Relaxed structures from a DFT study of these cases:
- a regular C-C bond with added 2 F near the interface of SiO2 on the polar faces of 4H-SiC (model 4)
- a regular C-C bond near the interface of SiO2 on the polar faces of 4H-SiC (model 4)

They can include metastable forms and reference structures, such as a clean host or a free molecule. Learned potentials proposed many of the starting structures, and made any amorphous part.

A periodic cell (C92F2H8O62Si118, charge -1, net moment 1 μB), relaxed in r2SCAN:
282
Lattice="11.0972 0 0 -0.4268 11.089 0 -0.2095 -0.4619 25.8273" pbc="T T T"
C 8.876 4.105 0.636
C 10.207 9.205 0.551
C 1.638 0.382 0.698
C 9.729 1.112 0.707
C 6.701 1.904 0.676
C 0.755 3.32 0.693
C 7.17 9.952 0.696
C 4.172 10.656 0.733
C 3.761 2.565 0.814
C 5.912 4.704 0.791
C 2.938 5.525 0.762
C -0.053 6.268 0.75
C 8.038 7.024 0.781
C 5.065 7.728 0.818
C 2.174 8.55 0.76
Si 6.307 0.143 1.253
Si 0.344 1.599 1.329
Si 8.44 2.36 1.286
Si 2.471 3.808 1.339
Si 10.585 4.558 1.327
Si 4.637 5.997 1.347
Si 1.671 6.778 1.293
Si 9.762 7.511 1.3
Si 0.796 9.739 1.303
Si 8.915 10.449 1.255
Si 3.341 0.833 1.363
Si 7.62 5.294 1.356
Si 6.764 8.228 1.382
Si 5.438 3.047 1.502
Si 3.835 8.962 1.506
C 6.344 0.125 3.188
C 0.358 1.595 3.219
C 8.464 2.344 3.199
C 2.485 3.809 3.238
C 10.597 4.553 3.221
C 7.619 5.29 3.247
C 4.651 6.013 3.249
C 1.657 6.786 3.206
C 9.759 7.521 3.206
C 0.79 9.722 3.204
C 8.908 10.459 3.176
C 3.349 0.843 3.252
C 5.472 3.056 3.335
C 6.772 8.252 3.26
C 3.806 8.983 3.337
Si 9.745 1.102 3.83
Si 2.928 5.539 3.85
Si -0.059 6.288 3.834
Si 10.179 9.236 3.84
Si 7.198 9.983 3.84
Si 1.637 0.36 3.854
Si 6.775 1.83 3.876
Si 3.755 2.571 3.897
Si 0.778 3.322 3.855
Si 8.898 4.058 3.86
Si 5.921 4.795 3.897
Si 8.058 7.02 3.863
Si 5.081 7.739 3.904
Si 2.071 8.496 3.871
Si 4.224 10.724 3.885
C 1.642 0.367 5.739
C 9.747 1.106 5.727
C 0.782 3.322 5.737
C 8.901 4.057 5.746
C 2.928 5.544 5.733
C -0.062 6.285 5.724
C 8.053 7.021 5.748
C 2.068 8.504 5.748
C 10.178 9.245 5.729
C 7.197 9.988 5.736
C 6.777 1.839 5.761
C 3.773 2.579 5.767
C 5.923 4.801 5.769
C 5.072 7.756 5.773
C 4.22 10.726 5.763
Si 8.052 0.613 6.396
Si 5.069 1.354 6.404
Si 2.063 2.098 6.38
Si 10.176 2.827 6.384
Si 7.202 3.565 6.401
Si 4.208 4.31 6.378
Si 1.216 5.051 6.359
Si 9.33 5.784 6.374
Si 6.346 6.525 6.397
Si 3.356 7.269 6.376
Si 0.359 8.011 6.371
Si 8.472 8.752 6.373
Si 5.497 9.491 6.397
Si 2.506 10.232 6.379
Si 10.602 10.971 6.371
C 1.219 5.056 8.238
C -0.065 -0.106 8.26
C 8.049 0.619 8.291
C 5.073 1.355 8.294
C 2.07 2.112 8.26
C 10.178 2.829 8.283
C 7.204 3.569 8.296
C 4.214 4.309 8.253
C 9.325 5.786 8.262
C 6.335 6.53 8.276
C 3.358 7.273 8.255
C 0.359 8.018 8.259
C 8.468 8.756 8.264
C 5.498 9.497 8.294
C 2.51 10.238 8.265
Si 1.653 0.39 8.876
Si 9.747 1.107 8.934
Si 6.776 1.849 8.947
Si 3.785 2.589 8.889
Si 0.787 3.345 8.895
Si 8.912 4.066 8.931
Si 5.914 4.8 8.902
Si 2.933 5.539 8.861
Si -0.061 6.28 8.871
Si 8.04 7.023 8.883
Si 5.059 7.771 8.908
Si 2.079 8.508 8.873
Si 10.173 9.262 8.882
Si 7.205 9.991 8.936
Si 4.214 10.722 8.936
C 1.661 0.403 10.735
C 2.939 5.531 10.719
C -0.054 6.283 10.738
C 8.035 7.026 10.747
C 2.081 8.505 10.738
C 9.74 1.109 10.835
C 6.777 1.854 10.843
C 3.79 2.587 10.753
C 0.786 3.359 10.776
C 8.916 4.074 10.83
C 5.91 4.799 10.778
C 5.056 7.779 10.794
C 10.177 9.271 10.753
C 7.21 9.999 10.834
C 4.215 10.719 10.839
Si 1.665 6.763 11.334
Si 9.759 7.528 11.317
Si 0.807 9.763 11.328
Si 3.362 0.893 11.434
Si 0.366 1.629 11.389
Si 2.515 3.809 11.381
Si 7.609 5.3 11.413
Si 4.625 6.042 11.383
Si 6.774 8.271 11.422
Si 6.353 0.138 11.515
Si 8.474 2.361 11.53
Si 5.469 3.075 11.453
Si 10.622 4.597 11.484
Si 3.755 8.992 11.47
Si 8.916 10.47 11.528
C 9.758 7.523 13.13
C 0.37 1.637 13.221
C 1.705 6.708 13.171
C 0.851 9.794 13.151
C 3.386 1.052 13.344
C 5.288 3.064 13.345
C 2.62 3.705 13.258
C 7.573 5.29 13.295
C 4.607 6.052 13.251
C 6.788 8.259 13.303
C 6.359 0.118 13.403
C 8.46 2.374 13.434
C 3.729 8.988 13.41
C 10.654 4.626 13.471
C 8.94 10.441 13.549
C 3.734 2.619 13.746
Si 8.111 7.032 13.814
Si 1.642 0.396 13.855
Si 5.823 4.792 13.896
Si 2.94 5.474 13.857
Si 0.015 6.486 13.921
Si 5.092 7.735 13.915
Si 1.916 8.435 13.902
Si 10.37 9.116 13.937
Si 0.861 3.291 13.955
Si 8.879 4.11 14.035
Si 9.825 1.141 14.086
Si 7.163 9.945 14.075
Si 4.198 10.76 14.06
Si 6.632 1.823 14.275
H 3.688 2.653 14.829
C 0.403 8.022 15.132
F 5.253 1.447 15.266
O 1.408 0.28 15.448
O 8.442 7.046 15.425
O 5.679 4.928 15.525
O 2.849 5.451 15.489
O 5.398 7.526 15.522
O 10.253 1.304 15.619
O 0.942 3.073 15.563
O 8.673 4.439 15.645
O 4.213 10.256 15.638
O 6.826 9.851 15.702
O 7.422 1.998 15.768
H 0.414 8.094 16.212
Si 0.797 1.579 16.338
Si 8.491 5.818 16.49
Si 5.636 6.243 16.499
Si 5.486 10.128 16.631
F 2.302 1.758 17.049
Si 2.947 5.505 17.102
Si 6.875 1.818 17.286
O 7.07 6.075 17.289
O 9.809 5.852 17.414
O 4.324 6.331 17.449
O 6.241 0.355 17.497
O 1.49 6.103 17.529
O 5.705 2.9 17.597
O 0.098 1.423 17.807
O 3.312 4.148 17.892
O 5.024 9.131 17.852
Si 0.03 6.267 18.232
O 8.053 1.89 18.416
Si 4.581 3.436 18.615
O -0.243 7.829 18.589
Si 0.18 0.916 19.298
Si 4.63 9.65 19.344
O 10.467 10.406 19.327
O 3.944 -0.267 19.371
O 3.892 2.3 19.488
O 0.084 5.298 19.553
O 5.454 4.347 19.674
Si 0.007 8.984 19.696
O 1.602 9.086 19.886
O 1.632 1.018 20.021
Si 8.544 1.969 19.959
Si 3.241 0.988 20.1
O 10.158 1.813 20.084
O 5.958 10.14 20.073
O 2.284 6.532 20.257
O 4.07 8.431 20.275
O 7.947 3.399 20.5
Si 2.567 8.075 20.69
Si 1.129 5.492 20.752
Si 6.441 3.896 20.881
O 8.011 0.784 20.951
O 8.224 9.243 20.969
O 10.568 8.425 21.125
Si 7.083 10.365 21.163
O 1.864 4.184 21.372
O 5.79 2.606 21.602
O 3.657 1.043 21.698
O 8.553 6.719 21.746
Si 9.136 8.227 21.814
O 6.494 5.135 21.926
O 0.435 6.165 22.056
O 2.181 8.212 22.278
Si 4.553 2.12 22.491
O 6.552 10.047 22.66
Si 7.47 6.082 22.774
Si 2.447 4.358 22.892
O 3.749 3.443 22.982
Si 1.416 7.008 23.064
O 2.641 5.93 23.333
O 6.628 7.349 23.422
O 9.174 8.532 23.424
Si 6.241 8.915 23.764
O 5.193 1.502 23.867
O 8.234 5.153 23.905
O 7.637 2.526 24.043
O 1.424 3.936 24.048
O 4.633 9 23.965
O 2.965 -0.357 24.133
O 1.002 1.423 24.098
O 10.098 3.208 24.086
O -0.026 10.046 24.067
O 0.332 7.449 24.192
Si 10.372 8.663 24.514
Si 8.639 3.703 24.573
Si 1.468 -0.008 24.667
Si 0.462 2.834 24.671
Si 6.248 2.252 24.84
Si 3.458 9.614 24.87
O 7.037 9.446 25.075
O 5.722 3.817 25.202
O 2.444 8.319 25.2
H 9.523 0.656 25.434
H 3.617 2.115 25.548
H 2.764 5.076 25.498
H -0.268 5.79 25.483
H 7.789 6.57 25.518
H 4.8 7.274 25.553

A periodic cell (C92F2H8O62Si118, charge -2), relaxed in r2SCAN:
282
Lattice="11.0972 0 0 -0.4268 11.089 0 -0.2095 -0.4619 25.8273" pbc="T T T"
C 8.881 4.108 0.631
C 10.211 9.211 0.564
C 1.645 0.385 0.703
C 9.737 1.112 0.71
C 6.706 1.903 0.671
C 0.758 3.319 0.703
C 7.172 9.958 0.683
C 4.178 10.655 0.733
C 3.769 2.564 0.818
C 5.921 4.704 0.797
C 2.949 5.523 0.768
C -0.043 6.269 0.751
C 8.05 7.022 0.779
C 5.072 7.725 0.815
C 2.181 8.55 0.763
Si 6.313 0.142 1.256
Si 0.351 1.598 1.339
Si 8.447 2.36 1.285
Si 2.48 3.806 1.346
Si 10.591 4.558 1.333
Si 1.681 6.775 1.299
Si 9.773 7.511 1.306
Si 0.805 9.739 1.31
Si 8.918 10.451 1.26
Si 3.35 0.832 1.37
Si 7.629 5.293 1.362
Si 4.648 5.995 1.355
Si 6.774 8.228 1.373
Si 5.447 3.045 1.506
Si 3.844 8.96 1.508
C 6.357 0.119 3.189
C 0.372 1.587 3.224
C 8.478 2.338 3.197
C 2.5 3.801 3.242
C 10.611 4.546 3.224
C 7.635 5.283 3.249
C 1.673 6.778 3.209
C 9.775 7.513 3.208
C 0.806 9.715 3.208
C 8.921 10.451 3.177
C 3.365 0.835 3.255
C 5.488 3.049 3.337
C 4.667 6.006 3.252
C 6.787 8.246 3.254
C 3.822 8.975 3.338
Si 9.759 1.094 3.836
Si -0.042 6.279 3.843
Si 10.195 9.228 3.846
Si 7.212 9.975 3.844
Si 1.653 0.352 3.863
Si 6.79 1.823 3.882
Si 3.771 2.563 3.905
Si 0.794 3.314 3.863
Si 8.913 4.05 3.867
Si 5.937 4.787 3.905
Si 2.944 5.53 3.859
Si 8.073 7.013 3.868
Si 5.098 7.731 3.909
Si 2.088 8.486 3.878
Si 4.24 10.715 3.892
C 1.663 0.353 5.742
C 9.768 1.092 5.727
C 0.804 3.309 5.74
C 8.922 4.043 5.748
C 2.95 5.529 5.738
C -0.039 6.27 5.728
C 8.073 7.007 5.749
C 10.2 9.23 5.729
C 7.218 9.973 5.736
C 6.798 1.826 5.763
C 3.795 2.565 5.77
C 5.945 4.787 5.772
C 5.094 7.741 5.774
C 2.091 8.488 5.751
C 4.243 10.711 5.765
Si 8.073 0.598 6.402
Si 5.09 1.339 6.412
Si 2.086 2.083 6.39
Si 10.201 2.812 6.391
Si 7.224 3.551 6.41
Si 4.231 4.294 6.39
Si 1.241 5.035 6.372
Si 9.353 5.77 6.381
Si 6.368 6.51 6.408
Si 3.379 7.251 6.389
Si 0.383 7.996 6.381
Si 8.495 8.737 6.379
Si 5.52 9.472 6.405
Si 2.528 10.215 6.386
Si -0.473 10.955 6.376
C 1.252 5.034 8.246
C -0.037 -0.129 8.258
C 8.077 0.597 8.291
C 5.1 1.333 8.297
C 2.1 2.09 8.264
C 10.21 2.808 8.283
C 7.232 3.551 8.299
C 4.244 4.287 8.259
C 9.355 5.767 8.263
C 6.362 6.507 8.284
C 3.387 7.248 8.265
C 0.389 7.996 8.263
C 8.497 8.735 8.263
C 5.526 9.469 8.296
C 2.538 10.213 8.263
Si 1.681 0.365 8.88
Si 9.779 1.084 8.939
Si 6.806 1.83 8.948
Si 3.813 2.57 8.904
Si 0.821 3.323 8.913
Si 8.945 4.044 8.933
Si 5.94 4.779 8.924
Si 2.965 5.513 8.889
Si -0.028 6.257 8.885
Si 8.069 7.003 8.892
Si 5.087 7.743 8.93
Si 2.111 8.482 8.89
Si 10.203 9.239 8.89
Si 7.235 9.966 8.941
Si 4.242 10.694 8.937
C 1.692 0.371 10.728
C 2.978 5.498 10.74
C -0.017 6.255 10.739
C 8.069 7.002 10.747
C 2.118 8.474 10.747
C 9.779 1.08 10.83
C 6.815 1.832 10.835
C 3.824 2.562 10.763
C 0.828 3.331 10.787
C 8.959 4.045 10.819
C 5.941 4.775 10.799
C 5.089 7.743 10.815
C 10.211 9.243 10.753
C 7.243 9.969 10.834
C 4.249 10.686 10.827
Si 9.799 7.498 11.324
Si 0.843 9.73 11.337
Si 3.393 0.856 11.413
Si 0.407 1.595 11.395
Si 2.555 3.783 11.433
Si 7.657 5.27 11.411
Si 4.649 6.009 11.443
Si 1.707 6.725 11.369
Si 6.809 8.241 11.437
Si 6.386 0.109 11.486
Si 8.525 2.333 11.507
Si 5.504 3.047 11.461
Si 10.665 4.569 11.492
Si 3.791 8.957 11.482
Si 8.952 10.44 11.531
C 9.797 7.495 13.13
C 0.406 1.593 13.221
C 1.767 6.655 13.177
C 0.884 9.76 13.154
C 3.428 0.981 13.303
C 2.662 3.634 13.305
C 7.643 5.26 13.267
C 4.652 6.018 13.315
C 6.824 8.241 13.321
C 6.388 0.115 13.382
C 8.516 2.349 13.426
C 5.357 2.995 13.371
C 3.777 8.96 13.44
C 10.703 4.59 13.466
C 8.967 10.416 13.548
C 3.79 2.506 13.746
Si 1.679 0.371 13.841
Si 8.15 7.002 13.804
Si 5.892 4.778 13.922
Si 0.079 6.463 13.913
Si 5.131 7.704 13.941
Si 1.934 8.377 13.905
Si 10.393 9.095 13.934
Si 6.779 1.862 14.019
Si 0.904 3.254 13.95
Si 8.935 4.111 14.03
Si 4.213 10.739 13.95
Si 9.882 1.117 14.057
Si 3.039 5.362 14.113
Si 7.185 9.941 14.072
H 3.758 2.481 14.828
C 0.407 8.012 15.126
F 3.934 4.388 15.312
O 1.454 0.281 15.444
O 8.459 7.007 15.419
O 6.141 5.075 15.515
O 10.247 1.283 15.609
O 0.948 3.052 15.566
O 2.438 5.997 15.567
O 5.414 7.577 15.566
O 4.261 10.672 15.593
O 6.942 1.957 15.658
O 8.737 4.393 15.659
O 6.79 9.902 15.706
H 0.45 8.047 16.207
Si 0.799 1.559 16.323
Si 8.515 5.79 16.494
Si 5.752 6.289 16.523
Si 5.451 10.242 16.604
F 2.288 1.751 17.092
Si 2.879 5.669 17.108
Si 6.674 1.906 17.248
O 9.863 5.825 17.388
O 7.161 6.16 17.398
O 4.395 6.269 17.413
O 5.463 2.936 17.546
O 6.208 0.403 17.573
O 0.081 1.383 17.787
O 1.508 6.327 17.759
O 4.856 9.233 17.762
O 3.115 4.283 17.947
O 7.927 2.086 18.289
Si -0.014 6.32 18.296
Si 4.393 3.532 18.602
O -0.448 7.841 18.695
Si 0.106 0.935 19.29
Si 4.542 9.687 19.296
O 3.901 -0.193 19.433
O 10.383 10.433 19.375
O 3.743 2.393 19.511
O 5.356 4.387 19.646
O 0.024 5.317 19.603
Si -0.079 9.011 19.738
Si 8.433 2.03 19.841
O 1.528 9.065 19.841
O 10.041 1.855 19.994
O 5.926 10.026 20.012
O 1.536 1.04 20.066
Si 3.15 1.058 20.128
O 3.986 8.447 20.198
O 2.268 6.516 20.337
O 7.859 3.439 20.453
Si 2.506 8.083 20.67
O 7.875 0.803 20.78
Si 6.359 3.95 20.84
Si 1.082 5.495 20.787
O 8.215 9.29 20.985
Si 7.025 10.372 21.096
O 10.562 8.51 21.221
O 1.806 4.185 21.423
O 5.724 2.666 21.591
O 3.578 1.122 21.724
O 8.544 6.762 21.757
O 6.46 5.19 21.884
Si 9.111 8.276 21.851
O 0.393 6.189 22.086
O 2.143 8.258 22.265
Si 4.509 2.177 22.505
O 6.509 10.086 22.618
Si 7.447 6.106 22.756
Si 2.415 4.401 22.924
O 3.729 3.503 23.028
Si 1.388 7.052 23.061
O 2.611 5.976 23.345
O 6.615 7.381 23.411
O 9.132 8.565 23.465
Si 6.229 8.953 23.74
O 5.176 1.534 23.857
O 8.203 5.151 23.878
O 7.635 2.524 24.036
O 4.622 9.017 23.952
O 2.956 -0.355 24.135
O 1.021 1.449 24.104
O 10.094 3.212 24.086
O 1.406 3.977 24.092
O -0.057 10.085 24.082
O 0.316 7.494 24.201
Si 10.353 8.695 24.531
Si 8.63 3.71 24.563
Si 1.464 0.008 24.674
Si 0.457 2.848 24.685
Si 6.246 2.256 24.837
Si 3.454 9.62 24.872
O 7.016 9.491 25.056
O 5.735 3.823 25.206
O 2.447 8.321 25.202
H 9.536 0.655 25.437
H 2.778 5.075 25.506
H -0.255 5.792 25.484
H 7.807 6.562 25.516
H 4.804 7.27 25.55
H 3.624 2.113 25.551

A periodic cell (C92F2H8O62Si118, charge -2), relaxed in r2SCAN:
282
Lattice="11.0972 0 0 -0.4268 11.089 0 -0.2095 -0.4619 25.8273" pbc="T T T"
C 8.887 4.113 0.645
C 10.216 9.21 0.551
C 1.65 0.388 0.706
C 9.74 1.117 0.714
C 6.713 1.913 0.681
C 0.765 3.323 0.707
C 7.179 9.96 0.687
C 4.184 10.66 0.738
C 3.771 2.569 0.825
C 5.921 4.71 0.807
C 2.949 5.528 0.773
C -0.041 6.273 0.756
C 8.047 7.027 0.788
C 5.073 7.731 0.822
C 2.187 8.555 0.761
Si 6.318 0.148 1.257
Si 0.354 1.602 1.342
Si 8.451 2.366 1.295
Si 10.596 4.562 1.34
Si 1.683 6.782 1.302
Si 9.772 7.515 1.306
Si 0.808 9.741 1.308
Si 8.923 10.453 1.26
Si 3.353 0.836 1.375
Si 2.482 3.811 1.355
Si 7.629 5.298 1.37
Si 4.646 6.001 1.362
Si 6.773 8.233 1.382
Si 5.448 3.051 1.514
Si 3.845 8.967 1.512
C 6.351 0.124 3.192
C 0.367 1.593 3.228
C 8.472 2.343 3.206
C 10.606 4.552 3.231
C 1.666 6.785 3.215
C 9.768 7.519 3.211
C 0.799 9.72 3.21
C 8.915 10.456 3.179
C 3.358 0.842 3.261
C 5.479 3.055 3.345
C 2.493 3.808 3.251
C 7.626 5.289 3.257
C 4.658 6.014 3.261
C 6.777 8.251 3.262
C 3.813 8.983 3.343
Si 9.753 1.099 3.84
Si -0.05 6.286 3.847
Si 10.187 9.234 3.848
Si 7.204 9.981 3.848
Si 1.647 0.358 3.868
Si 6.781 1.828 3.888
Si 3.762 2.569 3.913
Si 0.787 3.319 3.871
Si 8.906 4.056 3.872
Si 5.926 4.794 3.912
Si 2.935 5.537 3.868
Si 8.065 7.02 3.871
Si 5.087 7.739 3.917
Si 2.08 8.493 3.885
Si 4.232 10.723 3.898
C 9.754 1.099 5.731
C 2.932 5.536 5.749
C -0.055 6.278 5.734
C 10.185 9.238 5.734
C 7.199 9.98 5.739
C 1.65 0.361 5.75
C 6.78 1.832 5.769
C 3.777 2.573 5.78
C 0.789 3.314 5.75
C 8.907 4.051 5.752
C 5.926 4.795 5.779
C 8.058 7.016 5.751
C 5.074 7.751 5.783
C 2.075 8.497 5.76
C 4.224 10.721 5.774
Si 8.057 0.604 6.401
Si 5.069 1.348 6.425
Si 2.071 2.09 6.405
Si 10.182 2.819 6.396
Si 7.206 3.559 6.412
Si 4.211 4.3 6.402
Si 1.222 5.041 6.38
Si 9.335 5.779 6.384
Si 6.35 6.521 6.408
Si 3.359 7.258 6.4
Si 0.365 8.004 6.385
Si 8.477 8.747 6.381
Si 5.499 9.485 6.414
Si 2.511 10.224 6.399
Si 10.61 10.963 6.381
C -0.056 -0.119 8.264
C 8.056 0.602 8.283
C 5.07 1.345 8.311
C 2.078 2.099 8.285
C 10.181 2.817 8.289
C 7.205 3.559 8.295
C 4.216 4.294 8.275
C 1.221 5.038 8.258
C 9.329 5.779 8.266
C 6.338 6.525 8.277
C 3.357 7.253 8.28
C 0.364 8.004 8.268
C 8.471 8.749 8.265
C 5.492 9.487 8.308
C 2.511 10.224 8.284
Si 1.656 0.377 8.904
Si 9.752 1.089 8.936
Si 6.783 1.83 8.945
Si 3.792 2.579 8.944
Si 0.788 3.323 8.924
Si 8.91 4.057 8.934
Si 5.918 4.796 8.915
Si 2.932 5.513 8.901
Si -0.057 6.266 8.886
Si 8.042 7.018 8.89
Si 5.06 7.757 8.93
Si 2.081 8.492 8.9
Si 10.178 9.251 8.888
Si 7.203 9.98 8.944
Si 4.21 10.715 8.965
C -0.051 6.268 10.748
C 8.039 7.023 10.744
C 1.661 0.387 10.763
C 9.745 1.081 10.822
C 6.795 1.822 10.807
C 3.812 2.579 10.822
C 0.78 3.327 10.806
C 8.913 4.066 10.82
C 5.916 4.805 10.767
C 2.93 5.493 10.764
C 5.051 7.759 10.812
C 2.079 8.485 10.766
C 10.182 9.256 10.751
C 7.198 9.98 10.835
C 4.202 10.711 10.87
Si 9.761 7.516 11.317
Si 0.353 1.589 11.415
Si 7.612 5.3 11.421
Si 4.627 6.01 11.405
Si 1.668 6.737 11.365
Si 6.771 8.254 11.435
Si 0.804 9.746 11.352
Si 6.348 0.135 11.511
Si 3.354 0.887 11.488
Si 8.487 2.343 11.492
Si 5.562 3.079 11.499
Si 2.505 3.759 11.453
Si 10.613 4.581 11.484
Si 3.757 8.974 11.492
Si 8.904 10.439 11.51
C 9.775 7.527 13.125
C 5.844 3.155 13.247
C 1.712 6.675 13.203
C 0.821 9.753 13.182
C 0.336 1.571 13.263
C 7.643 5.376 13.286
C 4.611 6.002 13.27
C 6.776 8.253 13.319
C 6.349 0.154 13.414
C 3.275 0.959 13.414
C 8.586 2.351 13.379
C 2.462 3.638 13.359
C 3.733 8.974 13.435
C 10.613 4.634 13.454
C 8.907 10.391 13.509
Si 8.137 7.064 13.819
Si 1.585 0.341 13.888
Si 5.936 4.808 13.868
Si 2.938 5.413 13.893
Si 0.005 6.476 13.918
Si 5.081 7.7 13.927
Si 1.908 8.411 13.923
Si 10.342 9.095 13.932
Si 9.774 1.069 13.991
Si 6.878 1.915 14.036
C 3.296 2.444 14.014
H 4.331 2.745 14.047
Si 0.708 3.28 13.968
Si 8.867 4.138 13.994
Si 4.179 10.764 14.023
Si 7.12 9.947 14.075
C 0.377 8.006 15.148
F 2.878 2.382 15.344
O 8.466 7.047 15.435
O 1.335 0.352 15.52
O 5.731 4.924 15.505
O 2.828 5.422 15.525
O 5.354 7.508 15.543
O 9.96 1.054 15.63
O 7.29 1.957 15.629
O 0.528 3.023 15.598
O 8.648 4.415 15.617
O 4.215 10.443 15.629
O 6.778 9.844 15.704
Si 0.334 1.49 16.163
F 5.043 1.873 16.177
H 0.38 8.058 16.229
Si 8.479 5.79 16.471
Si 5.641 6.211 16.494
Si 5.456 10.179 16.64
Si 6.501 1.885 17.079
Si 2.928 5.488 17.13
O 7.077 6.081 17.291
O 9.806 5.785 17.392
O 1.478 6.125 17.549
O 4.341 6.249 17.474
O 6.216 0.337 17.582
O 0.514 1.452 17.745
O 4.917 9.138 17.804
O 5.848 3.166 17.92
O 3.203 4.124 17.953
O 7.955 1.906 18.135
Si -0.001 6.235 18.223
O -0.331 7.788 18.587
Si 4.513 3.515 18.722
Si 0.194 0.918 19.223
O 10.486 10.406 19.183
Si 4.584 9.622 19.319
O 3.829 2.251 19.433
O 3.901 -0.294 19.457
O 0.055 5.264 19.547
Si -0.018 8.979 19.631
Si 8.414 1.967 19.655
O 10.064 1.81 19.793
O 1.581 9.029 19.79
O 5.184 4.433 19.918
O 1.578 1 20.085
Si 3.203 0.984 20.145
O 5.926 10.02 20.069
O 4.033 8.372 20.218
O 7.829 3.386 20.299
O 2.255 6.486 20.253
Si 2.533 8.039 20.637
O 7.954 0.792 20.739
Si 1.089 5.465 20.75
Si 6.395 3.9 20.872
O 8.241 9.285 20.945
O 10.577 8.498 21.104
Si 7.071 10.388 21.092
O 1.814 4.161 21.398
O 5.816 2.587 21.632
O 3.624 1.093 21.734
O 8.586 6.758 21.738
Si 9.148 8.276 21.796
O 6.58 5.107 21.945
O 0.396 6.173 22.039
O 2.145 8.22 22.224
Si 4.559 2.15 22.51
O 6.584 10.097 22.629
Si 7.514 6.105 22.769
Si 2.442 4.372 22.894
O 3.768 3.492 22.977
Si 1.39 7.022 23.028
O 2.616 5.951 23.307
O 6.657 7.382 23.396
O 9.187 8.576 23.409
Si 6.27 8.956 23.733
O 5.184 1.529 23.892
O 8.281 5.19 23.92
O 7.645 2.556 24.049
O 4.659 9.031 23.954
O 2.979 -0.352 24.14
O 1.021 1.436 24.11
O 10.115 3.219 24.097
O 1.449 3.944 24.076
O -0.014 10.064 24.076
O 0.333 7.468 24.178
Si 10.377 8.682 24.511
Si 8.656 3.726 24.581
Si 1.485 0.002 24.678
Si 0.477 2.843 24.688
Si 6.26 2.272 24.85
Si 3.478 9.62 24.872
O 7.053 9.471 25.063
O 5.734 3.834 25.216
O 2.462 8.324 25.199
H 9.536 0.663 25.442
H 2.776 5.075 25.51
H -0.254 5.794 25.489
H 7.798 6.568 25.525
H 3.626 2.119 25.559
H 4.807 7.275 25.557
